Relaxed structures from a DFT study of a Si dangling bond (backed by three Si, a centre of the Pb family) near the interface of Si4O5N2 on Si(001)

They can include metastable forms and reference structures, such as a clean host or a free molecule. Learned potentials proposed many of the starting structures, and made any amorphous part.

A periodic cell (H11N44O108Si308, net moment 1 μB), relaxed in HSE06:
471
Lattice="11.5491 11.5491 0 -11.5491 11.5491 0 -0.5436 -0.5228 28.8671" pbc="T T T"
O -0.636 7.282 0.159
O -0.636 18.827 0.162
O -8.248 11.317 0.348
O 3.3 11.318 0.349
O -11.159 11.351 0.331
O 0.39 11.352 0.331
Si -1.251 11.416 0.523
Si 10.298 11.417 0.525
Si -2.249 3.83 0.576
O 5.149 6.03 0.616
Si -6.607 11.247 0.635
Si 4.941 11.247 0.635
Si -2.249 15.377 0.575
O 5.152 17.578 0.617
Si 2.195 3.564 0.665
Si -6.974 7.538 0.68
Si 4.573 7.538 0.679
Si 2.196 15.113 0.665
Si -6.369 14.838 0.832
Si 5.181 14.839 0.833
Si -2.075 7.444 0.999
Si 2.274 7.584 1.043
Si -2.076 18.992 1.001
Si 2.276 19.132 1.043
Si -9.705 11.35 1.141
Si 1.843 11.351 1.141
Si -1.984 13.335 1.832
Si 9.565 13.336 1.832
O -5.992 8.074 1.862
O 5.556 8.074 1.861
Si 1.796 5.522 2.046
Si -1.993 9.572 1.974
Si 9.556 9.572 1.975
Si 1.797 17.071 2.046
Si -6.067 13.008 2.139
Si 5.483 13.009 2.139
Si -6.083 16.784 2.054
Si 5.467 16.785 2.055
Si -2.169 5.514 2.229
Si -9.706 13.379 2.244
Si 1.843 13.379 2.245
Si -2.169 17.061 2.229
Si -6.015 9.664 2.303
Si 5.534 9.664 2.303
Si 1.816 9.422 2.398
Si 1.817 20.971 2.398
Si -3.968 13.268 3.271
Si 7.581 13.269 3.271
Si -0.19 1.859 3.424
Si -4.155 5.6 3.426
Si -0.149 5.556 3.438
Si -3.931 9.649 3.4
Si 7.618 9.649 3.4
Si -0.191 13.408 3.424
Si -4.155 17.148 3.425
Si -0.149 17.105 3.438
Si 3.649 5.56 3.523
Si -0.211 9.452 3.529
Si 3.649 17.109 3.524
Si -0.211 21.001 3.529
Si -7.848 13.272 3.641
Si 3.701 13.273 3.642
Si -7.86 9.566 3.753
Si 3.689 9.566 3.753
Si -4.049 7.606 4.712
Si 7.5 7.606 4.712
Si -4.051 15.195 4.743
Si 7.498 15.196 4.743
Si -0.194 7.495 4.823
Si -0.185 11.448 4.792
Si 11.364 11.447 4.792
Si -3.966 11.482 4.825
Si 7.583 11.482 4.825
Si -0.194 19.043 4.822
Si -0.171 3.702 4.87
Si 3.698 7.513 4.886
Si -7.848 15.232 4.926
Si 3.701 15.233 4.927
Si -0.171 15.251 4.87
Si 3.699 19.062 4.886
Si -7.906 11.448 5.062
Si 3.642 11.449 5.062
Si -2.142 7.53 6.143
Si -2.143 19.079 6.143
Si -2.135 3.698 6.17
Si 1.747 3.682 6.244
Si 1.735 7.533 6.194
Si -5.907 7.555 6.192
Si 5.642 7.555 6.191
Si -5.889 11.426 6.227
Si -2.072 11.444 6.197
Si 5.659 11.426 6.227
Si 9.477 11.444 6.197
Si -5.904 15.22 6.222
Si -2.135 15.248 6.17
Si 1.747 15.232 6.244
Si 5.646 15.221 6.224
Si 1.735 19.082 6.194
Si -9.882 11.435 6.26
Si 1.667 11.435 6.261
Si -2.129 5.628 7.545
Si -2.104 9.479 7.513
Si 1.71 9.475 7.539
Si 9.445 9.479 7.512
Si -2.129 17.177 7.545
Si 1.71 21.024 7.539
Si 1.723 1.78 7.617
Si -5.9 5.626 7.559
Si 1.746 5.628 7.583
Si -5.929 9.482 7.556
Si 5.619 9.482 7.556
Si -5.922 13.315 7.598
Si -2.094 13.342 7.576
Si 1.724 13.33 7.619
Si 5.626 13.316 7.599
Si 9.453 13.341 7.576
Si -5.9 17.175 7.556
Si 1.747 17.177 7.584
Si -0.194 5.633 8.927
Si 3.7 5.634 8.918
Si -7.898 9.497 8.871
Si -4.008 9.491 8.912
Si -0.191 9.488 8.904
Si 3.65 9.498 8.871
Si 7.54 9.492 8.911
Si -7.869 13.302 8.922
Si -4.012 13.309 8.946
Si 3.68 13.304 8.924
Si 7.536 13.309 8.947
Si -4.016 17.179 8.949
Si -0.194 17.183 8.928
Si 3.699 17.184 8.919
Si -0.191 21.037 8.903
Si -0.186 1.78 8.961
Si -4.013 5.63 8.952
Si -0.185 13.331 8.962
Si -0.175 -0.16 10.311
Si -4.024 3.682 10.278
Si -0.173 3.698 10.293
Si -7.889 7.6 10.254
Si -4.015 7.584 10.28
Si -0.173 7.59 10.271
Si 3.661 7.599 10.252
Si 7.531 7.583 10.277
Si -7.888 11.382 10.284
Si -4.022 11.391 10.321
Si -0.174 11.39 10.313
Si 3.661 11.383 10.285
Si 7.525 11.391 10.321
Si -7.862 15.227 10.259
Si -4.025 15.232 10.276
Si -0.172 15.249 10.295
Si 3.686 15.228 10.262
Si -0.173 19.14 10.271
Si -2.107 3.644 11.617
Si 1.773 3.664 11.63
Si -2.085 7.61 11.626
Si 1.748 7.565 11.65
Si -5.965 7.665 11.604
Si 5.583 7.665 11.604
Si -5.949 15.235 11.625
Si -2.109 15.197 11.614
Si 1.773 15.214 11.635
Si 5.6 15.237 11.626
Si -2.088 19.158 11.621
Si -9.785 11.38 11.683
Si -5.981 11.392 11.659
Si -2.091 11.397 11.682
Si 1.764 11.383 11.685
Si 5.567 11.392 11.662
Si 9.457 11.396 11.681
Si 1.747 19.117 11.653
Si -2.063 5.617 12.835
Si -6.011 5.7 12.839
Si 5.542 5.698 12.836
Si -2.063 17.168 12.835
Si 1.749 1.76 13.049
Si 1.759 5.593 12.955
Si -5.983 13.31 13.015
Si 5.567 13.312 13.014
Si 1.759 17.145 12.959
Si -2.099 1.761 13.057
Si -9.749 9.469 13.081
Si -5.932 9.527 13.105
Si -2.1 9.497 13.074
Si 1.803 9.465 13.077
Si 5.615 9.526 13.109
Si 9.443 9.494 13.066
Si -2.103 13.315 13.051
Si 1.749 13.31 13.055
Si -4.032 5.779 14.026
Si -4.031 17.328 14.027
Si -0.208 5.443 14.241
Si -0.21 16.999 14.244
Si 3.7 5.68 14.295
Si 3.698 17.235 14.302
Si -0.17 1.714 14.439
Si -0.151 9.422 14.396
Si -4.065 13.279 14.375
Si -0.181 13.265 14.435
Si 7.484 13.279 14.376
Si -7.88 13.377 14.428
Si 3.675 13.369 14.43
Si -0.162 20.976 14.39
Si -7.834 9.476 14.523
Si 3.712 9.462 14.522
Si -3.994 9.628 14.509
Si 7.555 9.627 14.51
Si -4.221 3.867 15.273
Si -4.218 15.416 15.275
Si -0.122 7.363 15.525
Si -0.122 18.923 15.527
Si -4.018 7.545 15.575
Si 7.534 7.545 15.577
Si 3.61 3.819 15.731
Si 3.606 15.368 15.735
Si -0.267 3.619 15.824
Si -11.732 11.321 15.81
Si -0.186 11.32 15.802
Si -7.819 11.477 15.819
Si 3.732 11.455 15.809
Si -0.265 15.172 15.825
Si -7.81 7.484 15.867
Si 3.743 7.47 15.863
Si -3.933 11.541 16.051
Si 7.618 11.54 16.052
Si -2.487 3.864 16.739
Si -2.483 15.415 16.741
Si -2.065 7.08 16.764
Si -5.927 15.997 16.783
Si 5.619 15.999 16.784
Si -2.062 18.63 16.769
Si -5.764 6.801 16.938
Si 5.788 6.798 16.938
Si 1.695 6.871 16.915
Si 1.692 18.432 16.92
Si 1.701 4.361 17.044
Si -9.791 11.433 17.023
Si 1.745 11.743 17.013
H 1.725 13.243 17.006
Si 1.7 15.927 17.054
Si -5.976 11.517 17.311
Si 5.572 11.515 17.308
N -2.262 5.429 17.408
N -2.256 16.979 17.413
Si -1.873 11.514 17.468
Si 9.674 11.512 17.472
O -3.259 2.758 17.756
O -3.255 14.309 17.76
O 1.393 7.83 18.221
O -6.192 10.12 18.203
O 5.355 10.122 18.206
O 1.383 19.368 18.238
O -5.514 15.499 18.327
O 6.035 15.5 18.327
N -1.793 7.638 18.4
O -2.083 10.234 18.442
O 9.464 10.232 18.445
N -5.905 12.899 18.424
N 5.64 12.9 18.421
N -1.793 19.187 18.405
O -1.322 1.112 18.536
O 1.978 3.657 18.51
O -5.251 6.979 18.492
O 6.295 6.977 18.494
O -1.311 12.662 18.531
O 1.977 15.264 18.54
Si -4.652 14.149 18.595
Si 6.894 14.149 18.592
Si -1.856 6.015 18.942
Si -1.854 17.565 18.948
Si 1.843 11.503 19.35
Si -2.166 8.942 19.409
Si -9.704 11.497 19.351
Si -2.168 20.491 19.414
O -0.426 5.457 19.455
Si -7.125 9.946 19.545
Si 4.425 9.95 19.55
O -0.424 17.009 19.467
O -8.132 8.672 19.565
O 3.418 8.674 19.561
N -7.991 11.451 19.601
N 3.556 11.453 19.607
Si 1.813 8.373 19.676
Si 1.811 19.923 19.687
Si -7.014 12.875 19.784
Si 4.534 12.877 19.786
N 1.04 1.478 19.93
Si -4.409 7.071 19.877
N 1.042 13.041 19.938
Si -4.411 18.619 19.879
Si -0.685 1.312 20.033
Si 1.917 3.03 20.007
N -3.75 8.674 20.011
N 7.796 8.673 20.013
N 1.19 9.991 20.037
Si -0.682 12.866 20.032
Si 1.917 14.595 20.019
N -3.065 5.935 20.124
N -10.358 9.991 20.056
O -4.148 13.864 20.095
O 7.402 13.861 20.091
N -3.066 17.484 20.127
N -8.076 14.069 20.564
N 3.475 14.076 20.566
O 1.358 7.104 20.669
O -1.17 9.028 20.739
O 1.357 18.658 20.686
O -1.175 20.579 20.745
Si 0.442 5.709 20.806
O -6.139 9.714 20.803
O 5.408 9.714 20.808
O -3.997 11.249 20.824
O 7.551 11.248 20.825
Si 0.442 17.262 20.819
O -1.397 2.483 20.905
O 1.322 4.298 20.935
H -5.411 6.846 20.922
H 6.137 6.844 20.924
O -0.931 11.536 20.902
O 10.612 11.535 20.909
O -1.403 14.031 20.904
O 1.319 15.852 20.961
Si -4.539 9.745 21.07
Si 7.009 9.745 21.073
Si -0.093 10.188 21.168
Si -4.508 12.74 21.228
Si 7.041 12.74 21.227
Si -0.098 21.737 21.179
N -6.188 12.718 21.332
N 5.362 12.72 21.332
Si -2.534 5.652 21.729
Si -2.537 17.202 21.732
N -0.797 5.882 22.026
N -0.803 17.433 22.033
H -8.65 12.063 22.079
H 2.9 12.07 22.081
Si -7.676 13.158 22.066
Si 3.875 13.163 22.067
O -2.906 4.157 22.212
O -2.91 15.707 22.215
Si -2.296 2.669 22.265
Si -2.3 14.218 22.265
O 7.983 13.217 22.448
O -3.569 13.216 22.451
O -3.464 6.689 22.558
O -4.247 9.261 22.6
O 7.302 9.261 22.603
O -3.467 18.238 22.561
O -11.011 10.363 22.672
O 0.549 10.361 22.659
Si -4.333 7.811 23.317
Si 7.215 7.811 23.32
O -5.919 7.427 23.373
O 5.629 7.428 23.375
O -1.394 2.435 23.575
O -7.6 13.586 23.638
O 3.952 13.589 23.64
O -1.396 13.986 23.575
H 1.256 4.744 23.728
Si -0.596 6.168 23.718
H 1.243 16.281 23.734
Si -0.598 17.718 23.723
O -0.756 7.749 24.082
O -0.756 19.298 24.089
Si -10.545 10.886 24.161
Si 1.007 10.885 24.152
H -4.475 4.376 24.347
N 0.848 5.46 24.311
O -8.323 8.083 24.349
O 3.226 8.083 24.348
H -4.476 15.925 24.35
N 0.846 17.008 24.312
O -1.914 5.544 24.447
O -9.045 11.493 24.366
O 2.506 11.494 24.363
O -1.916 17.092 24.452
O 0.042 0.543 24.621
O 0.04 12.089 24.609
Si -6.843 7.509 24.699
Si 4.706 7.509 24.7
Si -1.069 1.658 24.95
N -3.73 7.75 24.92
Si -7.968 12.589 24.911
Si 3.582 12.59 24.911
Si -1.067 13.205 24.946
N -3.731 19.299 24.923
N 0.88 9.482 25.122
N 0.88 21.031 25.129
N -4.439 4.953 25.174
N -4.441 16.502 25.177
Si -3.171 6.093 25.313
Si -3.172 17.642 25.317
O -6.94 6.027 25.384
O 4.608 6.027 25.384
Si -0.641 8.754 25.355
O -6.644 11.81 25.424
O 4.905 11.809 25.424
Si -0.641 20.303 25.361
Si 2.193 8.493 25.549
O -1.765 9.904 25.466
O 9.784 9.904 25.471
Si -9.356 8.492 25.551
O -2.336 12.459 25.619
O 9.21 12.459 25.619
N -6.178 8.617 25.836
N 5.369 8.617 25.837
O -0.545 2.767 25.989
Si 1.34 5.541 25.964
Si -4.498 8.831 26.041
Si 7.05 8.831 26.044
N -4.283 10.553 26.041
N 7.266 10.553 26.043
O -0.538 14.312 25.987
Si 1.339 17.089 25.964
O -8.506 13.508 26.128
O 3.043 13.508 26.129
Si -5.81 5.145 26.176
O 1.804 7.067 26.216
Si -5.812 16.695 26.178
O 1.803 18.615 26.216
Si -2.653 11.01 26.268
Si 8.895 11.011 26.27
O 2.47 4.465 26.39
O 2.471 16.014 26.391
O -0.651 7.907 26.725
O -8.597 9.36 26.669
O 2.95 9.363 26.666
Si -5.632 11.464 26.661
Si 5.916 11.464 26.662
O -0.653 19.456 26.731
N -6.453 15.227 26.806
N 5.097 15.227 26.805
N -2.676 6.166 26.935
N -2.678 17.715 26.939
N -0.004 5.245 27.005
Si -8.147 14.841 27.015
Si 3.403 14.841 27.015
N -0.005 16.792 27.006
Si -7.102 9.095 27.189
Si 4.444 9.096 27.189
O -5.087 12.845 27.309
O 6.461 12.845 27.309
Si -0.404 3.608 27.353
O -5.246 6.028 27.427
Si -1.088 6.507 27.423
Si -0.404 15.153 27.352
O -5.248 17.578 27.429
Si -1.089 18.054 27.427
O -4.097 8.379 27.554
O 7.449 8.379 27.557
Si -3.915 6.797 27.944
N -6.462 10.536 27.891
N 5.085 10.536 27.891
O -2.33 11.012 27.86
O 9.218 11.014 27.862
Si -5.483 14.299 27.94
Si 6.067 14.299 27.94
Si -3.917 18.346 27.947
O 0.706 2.841 28.226
O 4.368 7.896 28.249
O 0.706 14.388 28.227
O -1.678 3.586 28.313
O -7.176 7.895 28.25
O -1.68 15.129 28.308
O -4.128 3.42 28.508
O -4.13 14.969 28.509
H 1.215 7.291 28.552
H 1.215 18.839 28.552
N -8.367 14.543 28.731
N 3.183 14.544 28.731

A periodic cell (H11N44O108Si308, charge -1), relaxed in HSE06:
471
Lattice="11.5491 11.5491 0 -11.5491 11.5491 0 -0.5436 -0.5228 28.8671" pbc="T T T"
O -0.636 7.278 0.159
O -0.635 18.828 0.159
O -8.249 11.317 0.349
O 3.3 11.317 0.348
O -11.16 11.353 0.332
O 0.39 11.352 0.33
Si -1.251 11.417 0.525
Si 10.297 11.415 0.528
Si -2.249 3.828 0.572
O 5.15 6.028 0.616
Si -6.607 11.247 0.635
Si 4.941 11.247 0.635
Si -2.248 15.377 0.573
O 5.149 17.578 0.616
Si 2.196 3.565 0.667
Si -6.975 7.538 0.679
Si 4.574 7.536 0.678
Si 2.194 15.113 0.664
Si -6.369 14.838 0.832
Si 5.179 14.839 0.831
Si -2.075 7.444 1
Si 2.275 7.582 1.043
Si -2.075 18.993 0.998
Si 2.275 19.132 1.044
Si -9.706 11.351 1.142
Si 1.843 11.35 1.141
Si -1.984 13.336 1.833
Si 9.565 13.335 1.833
O -5.991 8.074 1.859
O 5.558 8.074 1.858
Si 1.798 5.521 2.048
Si -1.993 9.571 1.975
Si 9.557 9.57 1.977
Si 1.797 17.07 2.046
Si -6.066 13.009 2.139
Si 5.483 13.009 2.138
Si -6.082 16.784 2.055
Si 5.466 16.784 2.055
Si -2.167 5.511 2.227
Si -9.705 13.379 2.246
Si 1.843 13.379 2.244
Si -2.167 17.061 2.227
Si -6.014 9.664 2.303
Si 5.535 9.663 2.302
Si 1.817 9.421 2.397
Si 1.817 20.971 2.398
Si -3.968 13.268 3.272
Si 7.581 13.268 3.272
Si -0.189 1.858 3.426
Si -4.154 5.597 3.425
Si -0.148 5.554 3.438
Si -3.93 9.647 3.401
Si 7.618 9.647 3.401
Si -0.19 13.407 3.425
Si -4.153 17.147 3.425
Si -0.148 17.104 3.438
Si 3.65 5.558 3.525
Si -0.21 9.451 3.529
Si 3.649 17.107 3.524
Si -0.21 21 3.531
Si -7.847 13.271 3.643
Si 3.701 13.271 3.641
Si -7.859 9.565 3.753
Si 3.69 9.564 3.752
Si -4.048 7.604 4.713
Si 7.501 7.604 4.713
Si -4.05 15.194 4.745
Si 7.499 15.194 4.745
Si -0.192 7.493 4.822
Si -0.184 11.446 4.793
Si 11.365 11.446 4.794
Si -3.966 11.481 4.826
Si 7.584 11.481 4.826
Si -0.192 19.042 4.824
Si -0.17 3.7 4.872
Si 3.7 7.512 4.886
Si -7.847 15.231 4.929
Si 3.702 15.231 4.928
Si -0.17 15.25 4.871
Si 3.699 19.062 4.886
Si -7.906 11.447 5.063
Si 3.643 11.447 5.062
Si -2.14 7.527 6.143
Si -2.14 19.079 6.144
Si -2.133 3.695 6.171
Si 1.748 3.68 6.246
Si 1.736 7.53 6.195
Si -5.907 7.554 6.191
Si 5.643 7.552 6.192
Si -5.889 11.424 6.229
Si -2.07 11.441 6.198
Si 5.66 11.423 6.228
Si 9.478 11.442 6.199
Si -5.902 15.218 6.226
Si -2.134 15.246 6.172
Si 1.748 15.23 6.245
Si 5.646 15.219 6.225
Si 1.737 19.081 6.196
Si -9.88 11.433 6.263
Si 1.669 11.433 6.261
Si -2.126 5.625 7.546
Si -2.101 9.475 7.513
Si 1.711 9.472 7.54
Si 9.447 9.477 7.516
Si -2.126 17.177 7.547
Si 1.711 21.022 7.542
Si 1.725 1.778 7.622
Si -5.901 5.626 7.557
Si 1.748 5.626 7.585
Si -5.929 9.48 7.558
Si 5.62 9.479 7.557
Si -5.922 13.313 7.602
Si -2.094 13.339 7.577
Si 1.725 13.328 7.619
Si 5.628 13.313 7.6
Si 9.456 13.338 7.58
Si -5.898 17.174 7.561
Si 1.748 17.176 7.586
Si -4.014 5.63 8.948
Si -0.191 5.629 8.931
Si 3.7 5.63 8.922
Si -7.898 9.496 8.875
Si -4.006 9.487 8.911
Si -0.189 9.483 8.906
Si 3.651 9.493 8.874
Si 7.541 9.488 8.913
Si -7.868 13.299 8.928
Si -4.01 13.305 8.948
Si 3.681 13.3 8.924
Si 7.538 13.305 8.949
Si -0.192 17.184 8.931
Si 3.7 17.183 8.921
Si -0.189 21.036 8.909
Si -0.183 1.777 8.966
Si -0.184 13.327 8.963
Si -4.01 17.181 8.952
Si -0.169 -0.162 10.32
Si -4.025 3.684 10.272
Si -0.169 3.695 10.299
Si -7.888 7.598 10.259
Si -4.014 7.58 10.279
Si -0.17 7.585 10.275
Si 3.662 7.595 10.258
Si 7.537 7.583 10.286
Si -7.889 11.379 10.291
Si -4.021 11.385 10.321
Si -0.173 11.386 10.313
Si 3.663 11.379 10.286
Si 7.529 11.385 10.324
Si -7.864 15.224 10.265
Si -4.022 15.233 10.273
Si -0.171 15.246 10.295
Si 3.688 15.226 10.261
Si -0.17 19.14 10.277
Si -2.112 3.646 11.61
Si 1.775 3.651 11.644
Si -2.084 7.607 11.627
Si -5.961 7.665 11.606
Si 5.585 7.66 11.609
Si -5.944 15.232 11.622
Si -2.108 15.196 11.614
Si 1.774 15.21 11.634
Si 5.602 15.233 11.625
Si -2.081 19.168 11.634
Si 1.75 7.554 11.658
Si -9.783 11.38 11.699
Si -5.977 11.385 11.66
Si -2.09 11.393 11.683
Si 1.765 11.376 11.686
Si 5.569 11.387 11.663
Si 9.458 11.395 11.684
Si 1.749 19.12 11.661
Si -2.059 5.614 12.835
Si -6.007 5.696 12.836
Si 5.537 5.691 12.84
Si -2.062 17.168 12.833
Si -2.097 1.767 13.044
Si 1.758 5.581 12.968
Si -5.984 13.309 13.004
Si 5.571 13.309 13.014
Si 1.76 17.142 12.957
Si -9.744 9.465 13.097
Si -5.939 9.523 13.112
Si -2.1 9.493 13.075
Si 1.804 9.459 13.079
Si 5.621 9.522 13.112
Si 9.466 9.504 13.088
Si -9.797 13.303 13.076
Si -2.103 13.313 13.051
Si 1.75 13.305 13.054
Si -4.029 5.774 14.025
Si -4.031 17.325 14.024
Si -0.209 16.997 14.241
Si -0.213 5.425 14.253
Si 3.701 5.651 14.311
Si 3.7 17.227 14.298
Si -0.188 1.688 14.444
Si -0.15 9.413 14.398
Si -7.86 13.336 14.441
Si -4.068 13.276 14.368
Si -0.181 13.26 14.432
Si 7.49 13.273 14.371
Si 3.678 13.361 14.427
Si -0.142 21.005 14.433
Si -7.831 9.48 14.542
Si 3.716 9.451 14.523
Si -3.995 9.627 14.509
Si 7.562 9.63 14.512
Si -4.21 3.861 15.273
Si -4.223 15.413 15.271
Si -0.116 7.353 15.527
Si -0.118 18.923 15.519
Si -4.015 7.541 15.573
Si -4.015 19.091 15.572
Si 3.603 3.776 15.744
Si 3.61 15.36 15.729
Si -0.254 3.587 15.832
Si -0.188 11.314 15.8
Si 3.738 11.448 15.807
Si -0.267 15.169 15.82
Si -7.808 7.476 15.857
Si 3.737 7.457 15.861
Si -11.638 11.348 15.866
Si -7.874 11.458 15.856
Si -3.944 11.541 16.05
Si 7.641 11.54 16.055
Si -2.473 3.857 16.74
Si -2.487 15.412 16.735
Si -2.061 7.074 16.763
Si -5.936 15.99 16.781
Si 5.624 15.994 16.777
Si -2.059 18.627 16.76
Si -5.765 6.795 16.932
Si 1.695 6.847 16.924
Si 5.786 6.792 16.933
Si 1.695 18.424 16.908
Si 1.747 11.74 17.007
Si -9.78 12.078 17.012
H 1.728 13.239 16.999
Si 1.702 15.924 17.045
Si 1.701 4.33 17.054
Si -6 11.518 17.299
Si 5.584 11.514 17.303
N -2.258 5.425 17.411
N -2.258 16.976 17.408
Si -1.881 11.513 17.463
Si 9.72 11.519 17.472
O -3.259 2.76 17.761
O -3.254 14.303 17.752
O 1.395 7.832 18.218
O -6.187 10.125 18.208
O 5.355 10.123 18.204
O 1.385 19.354 18.224
O -5.503 15.505 18.325
O 6.03 15.497 18.324
N -1.796 7.636 18.401
O -2.086 10.233 18.441
O 9.469 10.236 18.438
N -5.907 12.903 18.416
N 5.642 12.897 18.421
N -1.796 19.186 18.398
O -5.253 6.972 18.487
O 6.298 6.982 18.488
O -1.312 12.659 18.529
O 1.979 15.262 18.533
O -1.326 1.12 18.559
O 1.966 3.75 18.568
Si -4.654 14.145 18.586
Si 6.894 14.149 18.592
Si -1.858 6.014 18.944
Si -1.856 17.566 18.94
Si -9.713 11.537 19.267
Si 1.841 11.505 19.344
Si -2.172 8.942 19.407
Si -2.158 20.497 19.405
O -0.431 5.46 19.469
Si -7.137 9.959 19.54
Si 4.424 9.951 19.547
O -0.429 17.008 19.462
O -8.136 8.676 19.554
O 3.416 8.678 19.567
N -8 11.458 19.601
N 3.554 11.454 19.606
Si 1.81 8.375 19.673
Si 1.805 19.942 19.662
Si -7.028 12.881 19.77
Si 4.532 12.877 19.782
Si -4.414 7.072 19.872
N 1.041 13.045 19.934
Si -4.407 18.628 19.87
N 1.028 1.51 19.98
Si 1.905 3.046 20.03
N -3.755 8.674 20.011
N 7.804 8.68 20.009
N -10.365 10.009 20.005
N 1.187 9.994 20.034
Si -0.682 12.868 20.028
Si 1.916 14.6 20.013
Si -0.684 1.326 20.054
N -3.07 5.936 20.125
O -4.14 13.861 20.086
O 7.389 13.869 20.097
N -3.066 17.488 20.123
N -8.077 14.082 20.566
N 3.473 14.078 20.562
O 1.349 7.116 20.675
O -1.176 9.033 20.739
O 1.349 18.672 20.672
O -1.166 20.583 20.736
Si 0.44 5.714 20.817
O -6.149 9.715 20.8
O 5.411 9.717 20.803
O -3.998 11.249 20.822
O 7.551 11.255 20.833
Si 0.444 17.274 20.807
O -1.424 2.49 20.919
H -5.415 6.847 20.919
H 6.141 6.856 20.918
O -0.93 11.542 20.906
O 10.608 11.542 20.923
O -1.401 14.034 20.901
O 1.316 4.312 20.982
O 1.321 15.861 20.953
Si -4.55 9.748 21.063
Si 7.013 9.749 21.067
Si -0.081 21.748 21.149
Si -0.096 10.19 21.164
Si -4.514 12.741 21.217
Si 7.033 12.745 21.23
N -6.19 12.722 21.321
N 5.354 12.717 21.332
Si -2.541 5.658 21.73
Si -2.536 17.204 21.725
N -0.808 5.892 22.032
N -0.801 17.437 22.028
H -8.647 12.064 22.081
H 2.888 12.075 22.078
Si -7.677 13.16 22.055
Si 3.867 13.164 22.061
O -2.921 4.17 22.227
O -2.908 15.709 22.212
Si -2.316 2.677 22.275
Si -2.304 14.218 22.258
O -3.573 13.218 22.442
O 7.959 13.23 22.46
O -3.466 6.695 22.563
O -4.257 9.265 22.597
O 7.3 9.261 22.599
O -10.987 10.355 22.649
O -3.465 18.235 22.564
O 0.546 10.358 22.658
Si -4.338 7.818 23.315
Si 7.214 7.811 23.314
O -5.922 7.426 23.377
O 5.628 7.427 23.374
O -1.417 2.444 23.588
O -7.595 13.587 23.633
O 3.947 13.589 23.636
O -1.402 13.984 23.571
H 1.269 4.768 23.712
Si -0.602 6.172 23.719
H 1.267 16.311 23.715
Si -0.6 17.719 23.717
O -0.762 7.752 24.088
Si -10.543 10.884 24.138
Si 1.003 10.884 24.149
O -0.762 19.297 24.088
H -4.479 4.385 24.347
N 0.843 5.462 24.31
O -8.325 8.084 24.349
O 3.225 8.083 24.349
H -4.478 15.93 24.346
N 0.844 17.01 24.31
O -9.047 11.495 24.367
O 2.502 11.493 24.364
O -1.914 5.547 24.458
O -1.914 17.092 24.453
O 0.033 0.537 24.596
O 0.037 12.088 24.607
Si -6.845 7.511 24.7
Si 4.705 7.51 24.699
Si -1.069 1.654 24.946
N -3.734 7.756 24.921
Si -7.968 12.593 24.902
Si 3.579 12.591 24.907
Si -1.07 13.206 24.941
N -3.734 19.3 24.92
N 0.879 9.483 25.123
N 0.878 21.033 25.119
N -4.442 4.957 25.177
N -4.44 16.503 25.176
Si -3.174 6.1 25.314
Si -3.172 17.645 25.312
O -6.943 6.03 25.388
O 4.608 6.029 25.386
Si -0.643 8.756 25.359
O -6.647 11.812 25.424
O 4.902 11.81 25.423
Si -0.642 20.304 25.357
Si -9.36 8.495 25.548
Si 2.191 8.492 25.549
O -1.765 9.906 25.473
O 9.78 9.902 25.474
O -2.337 12.461 25.621
O 9.215 12.459 25.631
N -6.183 8.62 25.837
N 5.367 8.619 25.835
O -0.53 2.755 25.989
Si 1.337 5.541 25.961
Si -4.502 8.835 26.042
Si 7.049 8.833 26.04
N -4.285 10.556 26.043
N 7.264 10.554 26.042
O -0.538 14.311 25.983
Si 1.338 17.091 25.96
O -8.504 13.511 26.124
O 3.043 13.509 26.127
Si -5.812 5.148 26.178
O 1.802 7.067 26.217
Si -5.811 16.696 26.178
O 1.802 18.617 26.215
Si -2.655 11.013 26.27
Si 8.895 11.01 26.273
O 2.469 4.468 26.392
O 2.469 16.015 26.389
O -0.651 7.909 26.73
O -8.603 9.361 26.668
O 2.949 9.361 26.668
Si -5.636 11.466 26.66
Si 5.914 11.464 26.66
O -0.65 19.458 26.729
N -6.453 15.23 26.807
N 5.095 15.229 26.805
N -2.68 6.171 26.936
N -2.678 17.719 26.935
N -0.008 5.244 27.001
Si -8.148 14.841 27.013
Si 3.401 14.842 27.013
N -0.006 16.793 27.002
Si -7.108 9.097 27.188
Si 4.443 9.096 27.188
Si -0.404 3.604 27.349
O -5.089 12.846 27.309
O 6.458 12.846 27.307
Si -0.405 15.154 27.347
O -5.249 6.029 27.431
Si -1.091 6.507 27.423
O -5.247 17.578 27.43
Si -1.088 18.057 27.422
O -4.103 8.382 27.556
O 7.448 8.38 27.554
Si -3.918 6.8 27.946
N -6.465 10.537 27.89
N 5.084 10.536 27.89
O -2.333 11.015 27.863
O 9.213 11.007 27.867
Si -5.484 14.3 27.94
Si 6.064 14.3 27.939
Si -3.916 18.348 27.944
O 0.703 2.844 28.232
O -7.181 7.896 28.249
O 4.368 7.894 28.248
O 0.705 14.391 28.224
O -1.684 3.579 28.302
O -1.681 15.128 28.304
O -4.132 3.419 28.509
O -4.13 14.97 28.509
H 1.215 7.287 28.552
H 1.216 18.836 28.552
N -8.368 14.543 28.729
N 3.181 14.544 28.729
